Relaxed structures: amorphous Si0.6Nd0.4O1.1N0.47 on 4H-SiC

The learned potential PET-MAD made the insulator by melting and quenching. DFT then relaxed each cell, the stacks only partly.

A periodic stack with two interfaces, and hydrogen caps where the channel is cut (C120H24N22Nd16O51Si144), relaxed in r2SCAN:
377
Lattice="9.2284 5.328 0 -9.2284 5.328 0 0 0 45.7841" pbc="T T T"
Si 0.006 5.346 0.011
Si 3.054 5.356 0.042
Si -4.618 7.937 0.021
Si -1.564 8.019 0.022
Si -4.61 2.672 0.055
Si 1.519 8.031 0.058
C -3.071 1.796 0.627
C -0.004 1.796 0.568
C -1.518 4.45 0.626
C 1.541 4.444 0.589
C 4.577 4.417 0.583
C -4.603 4.458 0.568
C 7.663 4.464 0.594
C -6.164 7.085 0.598
C -0.016 7.123 0.629
C -7.697 4.451 0.674
C -3.071 7.09 0.66
C 3.069 7.119 0.657
Si -3.066 1.78 2.505
Si -0.002 1.78 2.474
Si -7.693 4.443 2.534
Si -4.608 4.446 2.504
Si -1.533 4.44 2.511
Si 1.54 4.436 2.506
Si 4.605 4.434 2.508
Si 7.685 4.448 2.498
Si -6.159 7.097 2.501
Si -3.073 7.096 2.53
Si -0.007 7.107 2.522
Si 3.075 7.105 2.538
C -1.538 0.888 3.142
C 1.538 0.888 3.142
C -6.152 3.552 3.142
C -3.076 3.552 3.142
C 0 3.552 3.142
C 3.076 3.552 3.142
C 6.152 3.552 3.142
C -4.614 6.216 3.142
C -1.538 6.216 3.142
C 1.538 6.216 3.142
C 4.614 6.216 3.142
C 0 8.88 3.142
Si -1.538 0.888 5.036
Si 1.538 0.888 5.036
Si -6.152 3.552 5.036
Si -3.076 3.552 5.036
Si 0 3.552 5.036
Si 3.076 3.552 5.036
Si 6.152 3.552 5.036
Si -4.614 6.216 5.036
Si -1.538 6.216 5.036
Si 1.538 6.216 5.036
Si 4.614 6.216 5.036
Si 0 8.88 5.036
C -3.076 1.776 5.666
C 0 1.776 5.666
C 3.076 1.776 5.666
C -7.69 4.44 5.666
C -4.614 4.44 5.666
C -1.538 4.44 5.666
C 1.538 4.44 5.666
C 4.614 4.44 5.666
C 7.69 4.44 5.666
C -3.076 7.104 5.666
C 0 7.104 5.666
C 3.076 7.104 5.666
Si -3.076 1.776 7.554
Si 0 1.776 7.554
Si 3.076 1.776 7.554
Si -7.69 4.44 7.554
Si -4.614 4.44 7.554
Si -1.538 4.44 7.554
Si 1.538 4.44 7.554
Si 4.614 4.44 7.554
Si 7.69 4.44 7.554
Si -3.076 7.104 7.554
Si 0 7.104 7.554
Si 3.076 7.104 7.554
C 0 0 8.178
C -4.614 2.664 8.178
C -1.538 2.664 8.178
C 1.538 2.664 8.178
C 4.614 2.664 8.178
C -6.152 5.328 8.178
C -3.076 5.328 8.178
C 0 5.328 8.178
C 3.076 5.328 8.178
C 6.152 5.328 8.178
C -1.538 7.992 8.178
C 1.538 7.992 8.178
Si 0 0 10.071
Si -4.614 2.664 10.071
Si -1.538 2.664 10.071
Si 1.538 2.664 10.071
Si 4.614 2.664 10.071
Si -6.152 5.328 10.071
Si -3.076 5.328 10.071
Si 0 5.328 10.071
Si 3.076 5.328 10.071
Si 6.152 5.328 10.071
Si -1.538 7.992 10.071
Si 1.538 7.992 10.071
C -3.076 1.776 10.702
C 0 1.776 10.702
C 3.076 1.776 10.702
C -7.69 4.44 10.702
C -4.614 4.44 10.702
C -1.538 4.44 10.702
C 1.538 4.44 10.702
C 4.614 4.44 10.702
C 7.69 4.44 10.702
C -3.076 7.104 10.702
C 0 7.104 10.702
C 3.076 7.104 10.702
H -3.076 1.776 11.772
H 0 1.776 11.772
H 3.076 1.776 11.772
H -7.69 4.44 11.772
H -4.614 4.44 11.772
H -1.538 4.44 11.772
H 1.538 4.44 11.772
H 4.614 4.44 11.772
H 7.69 4.44 11.772
H -3.076 7.104 11.772
H 0 7.104 11.772
H 3.076 7.104 11.772
H -3.076 1.776 15.632
H 0 1.776 15.632
H 3.076 1.776 15.632
H -7.69 4.44 15.632
H -4.614 4.44 15.632
H -1.538 4.44 15.632
H 1.538 4.44 15.632
H 4.614 4.44 15.632
H 7.69 4.44 15.632
H -3.076 7.104 15.632
H 0 7.104 15.632
H 3.076 7.104 15.632
C -3.076 1.776 16.702
C 0 1.776 16.702
C 3.076 1.776 16.702
C -7.69 4.44 16.702
C -4.614 4.44 16.702
C -1.538 4.44 16.702
C 1.538 4.44 16.702
C 4.614 4.44 16.702
C 7.69 4.44 16.702
C -3.076 7.104 16.702
C 0 7.104 16.702
C 3.076 7.104 16.702
Si 0 0 17.333
Si -4.614 2.664 17.333
Si -1.538 2.664 17.333
Si 1.538 2.664 17.333
Si 4.614 2.664 17.333
Si -6.152 5.328 17.333
Si -3.076 5.328 17.333
Si 0 5.328 17.333
Si 3.076 5.328 17.333
Si 6.152 5.328 17.333
Si -1.538 7.992 17.333
Si 1.538 7.992 17.333
C 0 0 19.227
C -4.614 2.664 19.227
C -1.538 2.664 19.227
C 1.538 2.664 19.227
C 4.614 2.664 19.227
C -6.152 5.328 19.227
C -3.076 5.328 19.227
C 0 5.328 19.227
C 3.076 5.328 19.227
C 6.152 5.328 19.227
C -1.538 7.992 19.227
C 1.538 7.992 19.227
Si -3.076 1.776 19.85
Si 0 1.776 19.85
Si 3.076 1.776 19.85
Si -7.69 4.44 19.85
Si -4.614 4.44 19.85
Si -1.538 4.44 19.85
Si 1.538 4.44 19.85
Si 4.614 4.44 19.85
Si 7.69 4.44 19.85
Si -3.076 7.104 19.85
Si 0 7.104 19.85
Si 3.076 7.104 19.85
C -3.076 1.776 21.738
C 0 1.776 21.738
C 3.076 1.776 21.738
C -7.69 4.44 21.738
C -4.614 4.44 21.738
C -1.538 4.44 21.738
C 1.538 4.44 21.738
C 4.614 4.44 21.738
C 7.69 4.44 21.738
C -3.076 7.104 21.738
C 0 7.104 21.738
C 3.076 7.104 21.738
Si -1.538 0.888 22.369
Si 1.538 0.888 22.369
Si -6.152 3.552 22.369
Si -3.076 3.552 22.369
Si 0 3.552 22.369
Si 3.076 3.552 22.369
Si 6.152 3.552 22.369
Si -4.614 6.216 22.369
Si -1.538 6.216 22.369
Si 1.538 6.216 22.369
Si 4.614 6.216 22.369
Si 0 8.88 22.369
C -1.538 0.888 24.262
C 1.538 0.888 24.262
C -6.152 3.552 24.262
C -3.076 3.552 24.262
C 0 3.552 24.262
C 3.076 3.552 24.262
C 6.152 3.552 24.262
C -4.614 6.216 24.262
C -1.538 6.216 24.262
C 1.538 6.216 24.262
C 4.614 6.216 24.262
C 0 8.88 24.262
Si -3.078 1.782 24.868
Si 0.006 1.77 24.9
Si 3.076 1.78 24.938
Si -4.622 4.444 24.907
Si -1.53 4.437 24.871
Si 1.539 4.444 24.912
Si 4.606 4.431 24.858
Si -3.078 7.089 24.885
Si 0.01 7.1 24.897
Si 3.063 7.108 24.922
Si -1.524 9.759 24.87
Si -7.688 4.441 24.953
C -1.526 4.426 26.718
C -0.014 1.746 26.751
C -3.08 1.779 26.829
C 3.077 1.808 26.841
C -4.619 4.446 26.789
C 4.618 4.418 26.758
C 1.549 4.454 26.796
C -3.065 7.066 26.753
C 0.021 7.097 26.785
C 3.06 7.102 26.811
C -1.513 9.731 26.822
C 1.535 9.761 26.875
Si 6.161 5.301 27.039
Si -1.494 2.669 27.413
Si -3.06 5.288 27.372
Si 0.003 5.321 27.366
Si -1.528 7.915 27.358
Si 4.565 8.015 27.436
Si 0.01 0.026 27.529
Si 1.471 2.676 27.473
Si 3.09 5.329 27.455
Si -6.145 5.363 27.489
Si -4.561 7.962 27.465
Si 1.528 7.97 27.543
O -2.856 5.164 29.012
O -0.224 5.34 29.028
O -1.541 7.776 29.008
N 1.193 2.717 29.114
N -1.439 2.821 29.128
O 3.278 5.245 29.052
O -6.077 5.393 29.098
N -4.322 8.021 29.147
O 4.531 8.022 29.052
N -0.148 0.213 29.227
O 1.451 7.878 29.193
Si -1.515 4.431 29.631
Si -2.871 8.136 29.934
Si -0.039 1.836 29.988
O 6.728 4.408 30.218
Nd 5.234 6.231 30.346
Nd 2.995 3.221 30.464
Nd -6.229 3.783 30.565
Si 8.246 5.017 30.669
Nd -0.071 6.94 31.046
N -1.325 1.266 31.232
O -1.343 4.665 31.215
O -2.62 7.38 31.34
O 1.221 1.753 31.372
O -0.213 9.154 31.451
O 3.959 4.917 31.666
O 4.797 7.671 32.039
N -6.571 4.897 32.567
Si -7.143 6.465 32.621
O 3.348 2.201 32.692
Nd -2.243 3.045 32.697
O 1.268 6.739 33.081
Nd -3.725 7.623 33.353
Nd 3.659 6.004 33.532
O 5.927 4.506 33.799
O 1.169 1.182 34.042
O -2.168 5.811 33.975
O -1.389 1.051 34.232
O -0.32 3.395 34.172
Nd 1.932 9.329 34.459
Si -0.091 1.929 34.788
N -3.384 3.541 34.924
Si 6.728 5.381 34.902
Nd 0.182 5.516 34.912
O 2.454 4.709 35.018
Si -2.962 5.114 35.243
O -4.292 6.152 35.361
O 3.402 7.72 35.422
N 5.627 6.191 35.847
O -1.681 9.562 35.828
Si -4.19 2.447 35.89
O 0.452 7.826 36.045
N -6.843 5.498 36.413
N -0.002 1.83 36.493
Si 2.672 4.113 36.543
O -1.951 5.319 36.515
Si -5.445 6.436 36.563
N 3.729 2.784 36.715
Si -0.607 8.798 36.862
N 1.077 4.352 37.174
Si 1.021 0.63 37.306
O 3.525 5.259 37.38
O -4.497 2.944 37.493
Nd 2.361 7.123 37.54
Nd 5.588 4.265 37.633
Si 0.344 2.985 37.788
O -1.58 7.934 37.8
O -4.645 5.623 37.86
N 0.179 9.915 37.858
Si -4.949 4.129 38.549
O 1.218 1.757 38.573
Nd -2.229 5.913 38.661
O -0.77 3.509 39.025
O 2.811 8.959 39.023
O 5.664 5.678 39.427
O 0.661 6.652 39.458
O -3.454 7.844 39.491
O -3.917 4.277 39.804
O 3.076 5.77 40.037
Nd 0.519 9.049 40.014
Si 1.527 5.743 40.476
Si 4.623 5.642 40.614
Si -0.46 3.506 40.66
O 1.08 4.194 40.765
Si -3.161 8.506 40.906
O -1.72 9.259 41.119
O -0.175 2.02 41.265
O 4.779 4.138 41.342
N -1.539 4.404 41.624
N -7.589 4.807 41.796
O 1.439 6.557 41.888
N 4.832 6.809 41.851
Nd -3.967 3.871 42.016
O -3.198 7.207 41.953
Nd 1.988 1.814 42.082
Nd 7.706 5.873 42.577
Si -1.301 4.477 43.339
Si 1.485 9.709 43.417
Si 1.367 6.449 43.475
Si 4.616 6.386 43.459
Si -3.03 7.096 43.547
N -1.568 2.91 43.97
N -2.79 5.422 43.966
N 0.093 5.416 44.021
O 2.974 5.722 44.03
O 1.706 2.691 44.074
O -6.341 5.112 44.121
N 5.854 5.462 44.073
N 1.481 8.039 44.086
N 0.14 10.549 44.064
O -4.447 7.659 44.17
O 4.531 7.896 44.172
O -1.786 7.968 44.153
Si -1.54 2.697 45.674
Si 1.548 2.657 45.681
Si 0.001 0.01 45.755
Si -6.181 5.308 45.776
Si -3.027 5.319 45.758
Si 6.104 5.351 45.75

A periodic stack with two interfaces, and hydrogen caps where the channel is cut (C120H24N22Nd16O51Si144), relaxed in r2SCAN:
377
Lattice="9.2284 5.328 0 -9.2284 5.328 0 0 0 45.8834" pbc="T T T"
Si -0.026 0.025 0.038
Si -4.624 2.707 0.035
Si 1.538 8.03 0.045
Si -1.553 2.683 0.129
Si 1.506 2.651 0.171
C -0.008 7.112 0.544
C -3.096 1.795 0.638
C 3.063 1.779 0.633
C -7.715 4.472 0.627
C -4.601 4.479 0.601
C -1.545 4.479 0.57
C 1.521 4.464 0.573
C 4.586 4.462 0.6
C 7.652 4.469 0.569
C -3.093 7.138 0.564
C 3.063 7.122 0.644
C -0.034 1.78 0.736
Si -7.693 4.447 2.511
Si -4.609 4.449 2.493
Si 4.609 4.443 2.497
Si 7.679 4.442 2.496
Si -1.539 4.454 2.492
Si 1.537 4.454 2.497
Si -6.147 7.097 2.518
Si -3.081 7.108 2.478
Si -0.003 7.1 2.48
Si 3.074 7.103 2.518
Si 6.145 7.106 2.53
Si -0.006 1.771 2.575
C -1.538 0.888 3.142
C 1.538 0.888 3.142
C -6.152 3.552 3.142
C -3.076 3.552 3.142
C 0 3.552 3.142
C 3.076 3.552 3.142
C 6.152 3.552 3.142
C -4.614 6.216 3.142
C -1.538 6.216 3.142
C 1.538 6.216 3.142
C 4.614 6.216 3.142
C 0 8.88 3.142
Si -1.538 0.888 5.036
Si 1.538 0.888 5.036
Si -6.152 3.552 5.036
Si -3.076 3.552 5.036
Si 0 3.552 5.036
Si 3.076 3.552 5.036
Si 6.152 3.552 5.036
Si -4.614 6.216 5.036
Si -1.538 6.216 5.036
Si 1.538 6.216 5.036
Si 4.614 6.216 5.036
Si 0 8.88 5.036
C -3.076 1.776 5.666
C 0 1.776 5.666
C 3.076 1.776 5.666
C -7.69 4.44 5.666
C -4.614 4.44 5.666
C -1.538 4.44 5.666
C 1.538 4.44 5.666
C 4.614 4.44 5.666
C 7.69 4.44 5.666
C -3.076 7.104 5.666
C 0 7.104 5.666
C 3.076 7.104 5.666
Si -3.076 1.776 7.554
Si 0 1.776 7.554
Si 3.076 1.776 7.554
Si -7.69 4.44 7.554
Si -4.614 4.44 7.554
Si -1.538 4.44 7.554
Si 1.538 4.44 7.554
Si 4.614 4.44 7.554
Si 7.69 4.44 7.554
Si -3.076 7.104 7.554
Si 0 7.104 7.554
Si 3.076 7.104 7.554
C 0 0 8.178
C -4.614 2.664 8.178
C -1.538 2.664 8.178
C 1.538 2.664 8.178
C 4.614 2.664 8.178
C -6.152 5.328 8.178
C -3.076 5.328 8.178
C 0 5.328 8.178
C 3.076 5.328 8.178
C 6.152 5.328 8.178
C -1.538 7.992 8.178
C 1.538 7.992 8.178
Si 0 0 10.071
Si -4.614 2.664 10.071
Si -1.538 2.664 10.071
Si 1.538 2.664 10.071
Si 4.614 2.664 10.071
Si -6.152 5.328 10.071
Si -3.076 5.328 10.071
Si 0 5.328 10.071
Si 3.076 5.328 10.071
Si 6.152 5.328 10.071
Si -1.538 7.992 10.071
Si 1.538 7.992 10.071
C -3.076 1.776 10.702
C 0 1.776 10.702
C 3.076 1.776 10.702
C -7.69 4.44 10.702
C -4.614 4.44 10.702
C -1.538 4.44 10.702
C 1.538 4.44 10.702
C 4.614 4.44 10.702
C 7.69 4.44 10.702
C -3.076 7.104 10.702
C 0 7.104 10.702
C 3.076 7.104 10.702
H -3.076 1.776 11.772
H 0 1.776 11.772
H 3.076 1.776 11.772
H -7.69 4.44 11.772
H -4.614 4.44 11.772
H -1.538 4.44 11.772
H 1.538 4.44 11.772
H 4.614 4.44 11.772
H 7.69 4.44 11.772
H -3.076 7.104 11.772
H 0 7.104 11.772
H 3.076 7.104 11.772
H -3.076 1.776 15.632
H 0 1.776 15.632
H 3.076 1.776 15.632
H -7.69 4.44 15.632
H -4.614 4.44 15.632
H -1.538 4.44 15.632
H 1.538 4.44 15.632
H 4.614 4.44 15.632
H 7.69 4.44 15.632
H -3.076 7.104 15.632
H 0 7.104 15.632
H 3.076 7.104 15.632
C -3.076 1.776 16.702
C 0 1.776 16.702
C 3.076 1.776 16.702
C -7.69 4.44 16.702
C -4.614 4.44 16.702
C -1.538 4.44 16.702
C 1.538 4.44 16.702
C 4.614 4.44 16.702
C 7.69 4.44 16.702
C -3.076 7.104 16.702
C 0 7.104 16.702
C 3.076 7.104 16.702
Si 0 0 17.333
Si -4.614 2.664 17.333
Si -1.538 2.664 17.333
Si 1.538 2.664 17.333
Si 4.614 2.664 17.333
Si -6.152 5.328 17.333
Si -3.076 5.328 17.333
Si 0 5.328 17.333
Si 3.076 5.328 17.333
Si 6.152 5.328 17.333
Si -1.538 7.992 17.333
Si 1.538 7.992 17.333
C 0 0 19.227
C -4.614 2.664 19.227
C -1.538 2.664 19.227
C 1.538 2.664 19.227
C 4.614 2.664 19.227
C -6.152 5.328 19.227
C -3.076 5.328 19.227
C 0 5.328 19.227
C 3.076 5.328 19.227
C 6.152 5.328 19.227
C -1.538 7.992 19.227
C 1.538 7.992 19.227
Si -3.076 1.776 19.85
Si 0 1.776 19.85
Si 3.076 1.776 19.85
Si -7.69 4.44 19.85
Si -4.614 4.44 19.85
Si -1.538 4.44 19.85
Si 1.538 4.44 19.85
Si 4.614 4.44 19.85
Si 7.69 4.44 19.85
Si -3.076 7.104 19.85
Si 0 7.104 19.85
Si 3.076 7.104 19.85
C -3.076 1.776 21.738
C 0 1.776 21.738
C 3.076 1.776 21.738
C -7.69 4.44 21.738
C -4.614 4.44 21.738
C -1.538 4.44 21.738
C 1.538 4.44 21.738
C 4.614 4.44 21.738
C 7.69 4.44 21.738
C -3.076 7.104 21.738
C 0 7.104 21.738
C 3.076 7.104 21.738
Si -1.538 0.888 22.369
Si 1.538 0.888 22.369
Si -6.152 3.552 22.369
Si -3.076 3.552 22.369
Si 0 3.552 22.369
Si 3.076 3.552 22.369
Si 6.152 3.552 22.369
Si -4.614 6.216 22.369
Si -1.538 6.216 22.369
Si 1.538 6.216 22.369
Si 4.614 6.216 22.369
Si 0 8.88 22.369
C -1.538 0.888 24.262
C 1.538 0.888 24.262
C -6.152 3.552 24.262
C -3.076 3.552 24.262
C 0 3.552 24.262
C 3.076 3.552 24.262
C 6.152 3.552 24.262
C -4.614 6.216 24.262
C -1.538 6.216 24.262
C 1.538 6.216 24.262
C 4.614 6.216 24.262
C 0 8.88 24.262
Si 0.003 1.77 24.881
Si 3.082 1.78 24.912
Si -7.684 4.438 24.879
Si -4.614 4.439 24.861
Si -1.539 4.429 24.907
Si 1.551 4.442 24.916
Si 4.613 4.441 24.946
Si -3.072 7.101 24.907
Si 0.004 7.084 24.897
Si 3.074 7.096 24.885
Si 6.154 7.099 24.899
Si -1.545 9.762 24.883
C -4.608 4.435 26.714
C 3.08 7.084 26.745
C 0.019 1.748 26.756
C -1.54 4.395 26.837
C 1.573 4.423 26.807
C 0.012 7.04 26.806
C -6.124 7.103 26.825
C -3.049 7.077 26.822
C 6.155 7.084 26.809
C -1.537 9.74 26.756
C 1.559 9.748 26.766
C 4.624 4.435 26.881
Si 4.594 7.989 27.346
Si 0.024 10.622 27.347
Si -1.522 2.594 27.434
Si 1.562 2.645 27.396
Si -6.135 5.324 27.377
Si -3.093 5.291 27.38
Si 6.172 5.312 27.45
Si -1.507 7.963 27.383
Si 1.557 7.956 27.367
Si 0.026 5.237 27.452
Si -4.572 7.986 27.53
Si 3.086 5.354 27.578
O 1.412 2.68 29.037
O -5.963 5.285 29.023
N -4.831 2.837 29.055
O -0.023 4.877 29.102
O -3.327 5.176 29.061
O 6.434 5.46 29.11
O -4.388 7.942 29.122
O -1.28 8.017 29.061
N 1.511 8.008 29.124
N -0.076 10.461 29.089
N -1.294 2.387 29.207
N 3.057 5.654 29.246
Si -4.714 4.422 29.631
Si 0.112 8.829 29.637
Si 0.08 3.326 29.735
Si 7.842 6.06 29.736
Si 3.057 7.256 29.736
Nd -3.128 7.101 30.81
O -0.082 8.789 31.233
O 0.179 3.397 31.33
O -4.636 4.528 31.25
O 7.839 5.806 31.375
N 3.199 7.392 31.412
O -1.417 5.923 31.468
Nd 1.001 5.823 31.618
Nd 4.659 5.605 32.104
O -2.54 8.952 32.17
Si -1.052 9.7 32.208
Si -5.527 3.436 32.363
O 2.825 4.531 32.43
Nd -1.938 4.211 32.791
N -6.781 4.249 33.062
N -4.186 2.835 33.33
Nd 1.621 2.775 33.459
O 0.911 7.29 33.598
N 0.098 4.754 33.698
O -3.408 6.148 33.75
N -0.413 9.617 33.77
Si 1.229 8.924 33.955
O 5.525 4.971 34.239
O -5.829 7.047 34.495
Nd -2.387 8.177 34.487
Si 0.452 6.067 34.649
Si -4.608 6.127 34.949
N 0.032 1.929 34.989
Si -4.082 3.132 34.996
O -2.388 3.405 35.313
O 1.928 5.747 35.343
O -0.788 6.691 35.537
O 1.463 8.979 35.611
N -4.712 4.568 35.693
Si 5.351 5.377 35.768
Si -0.942 2.786 36.01
N 4.609 7 35.984
Nd 9.076 5.325 36.13
O -3.745 7.069 36.167
Si 3.086 6.072 36.39
O 4.001 4.685 36.523
O 6.569 4.6 36.555
O -0.342 4.053 36.861
Nd -2.25 5.385 37.005
O -1.567 1.734 37.13
Nd -6.18 3.639 37.457
O 2.365 6.565 37.718
O -7.638 5.536 37.839
Nd 5.218 3.166 38.223
O -3.64 3.914 38.331
O 2.986 2.526 38.515
Nd 1.093 4.63 38.733
Nd -2.855 1.761 38.947
O -0.626 6.12 38.882
Si -6.833 6.409 38.944
O -5.662 5.271 39.342
O 4.846 5.218 39.418
N -3.252 6.328 39.373
Si -4.048 4.875 39.613
O 3.821 7.726 39.638
O -0.576 3.093 39.734
N -1.902 8.499 39.751
Si -1.706 6.806 39.883
O 1.513 1.41 40.277
N 8.097 5.862 40.295
Si -0.895 9.571 40.509
Si -0.058 1.819 40.614
Si 3.98 5.164 40.786
N 2.282 5.172 40.958
N -3.774 3.949 41.067
Si 4.193 8.143 41.107
O -1.375 6.289 41.463
O 0.14 8.885 41.485
O 4.571 3.854 41.619
O 4.626 6.532 41.852
O 2.92 8.5 42.078
N 0.023 2.412 42.199
Nd 0.901 6.883 42.402
Nd -1.822 4.188 42.551
Nd 2.533 3.448 42.694
Nd -3.102 7.668 42.745
Si 4.513 6.309 43.596
Si -0.055 1.786 43.718
Si -6.129 3.644 43.662
N 3.118 5.449 44.039
N -6.127 5.206 44.118
O 0.021 5.322 44.059
O -2.959 5.46 44.121
O 4.434 2.705 44.209
O 5.873 5.572 44.184
N 4.48 7.955 44.153
O -1.513 8.088 44.175
O -0.107 0.268 44.267
O -1.392 2.578 44.345
O 1.721 8.138 44.257
O 1.28 2.492 44.421
Si -0.007 5.337 45.726
Si 4.563 2.687 45.846
Si -6.155 5.347 45.792
Si -3.082 5.377 45.77
Si 3.053 5.358 45.797
Si -1.547 8.025 45.802
Si 6.1 5.366 45.855
